Relaxed point defects in Ta6Al7 (R-3m)

Each is one defect in a periodic cell, named by the atoms that it adds and removes. Nearby atoms may have rearranged, and its site needn't be the most stable one. Unless it was free, the lattice is the bulk crystal's, which may come from another functional.

One interstitial H atom (Al35HTa30), relaxed in r2SCAN with the lattice free:
66
Lattice="0 2.9567 -9.2303 0 -11.8154 9.2339 -12.7993 -1.484 18.4588" pbc="T T T"
H -1.119 1.477 -4.616
Ta -2.579 1.476 -3.306
Al -1.28 -0.741 -2.165
Al -2.539 -4.431 0.001
Al -5.103 -0.002 -0.001
Ta -2.541 -1.468 0.512
Al -1.28 -8.121 2.166
Al -2.541 -5.926 2.165
Al -3.842 -3.687 2.159
Al -1.249 -3.682 2.169
Al -5.116 -1.497 2.152
Al -6.399 0.747 2.157
Ta -2.579 -1.479 3.304
Ta -2.549 -7.377 4.638
Ta -2.549 -4.442 4.594
Ta -5.111 -2.952 4.634
Ta -5.111 -0.008 4.594
Ta -5.102 -5.91 5.892
Ta -7.661 -1.482 5.891
Al -3.842 -8.132 7.072
Al -1.249 -8.137 7.062
Al -2.541 -5.893 7.067
Al -6.399 -3.707 7.071
Al -3.812 -3.707 7.067
Al -5.116 -1.463 7.076
Al -8.956 0.727 7.064
Ta -2.541 -10.351 8.719
Ta -5.106 -5.924 8.706
Ta -7.659 -1.49 8.708
Al -7.662 -7.388 9.231
Al -10.221 -2.958 9.229
Ta -5.106 -8.852 9.756
Ta -7.659 -4.427 9.75
Ta -10.219 0.004 9.751
Al -3.812 -11.069 11.395
Al -7.662 -8.882 11.393
Al -8.956 -6.644 11.394
Al -6.369 -6.643 11.394
Al -10.217 -4.454 11.388
Al -11.515 -2.216 11.392
Al -8.925 -2.21 11.389
Al -12.775 -0.026 11.374
Ta -5.102 -8.866 12.57
Ta -7.661 -4.435 12.567
Ta -7.655 -7.393 13.83
Ta -10.204 -2.97 13.823
Ta -7.655 -10.34 13.862
Ta -10.204 -5.904 13.865
Ta -12.749 -1.546 13.876
Ta -10.22 -8.865 15.123
Ta -12.781 -4.43 15.123
Al -6.369 -11.089 16.299
Al -7.662 -8.85 16.299
Al -11.515 -6.657 16.297
Al -8.925 -6.663 16.3
Al -10.217 -4.42 16.3
Al -11.482 -2.233 16.305
Ta -10.219 -8.878 17.938
Ta -12.778 -4.456 17.941
Al -12.784 -10.344 18.461
Ta -12.778 -7.374 18.978
Al -11.482 -9.597 20.614
Ta -10.22 -11.824 21.799
Ta -12.781 -7.4 21.796
Ta -12.749 -10.284 23.043
Al -12.775 -11.805 25.545
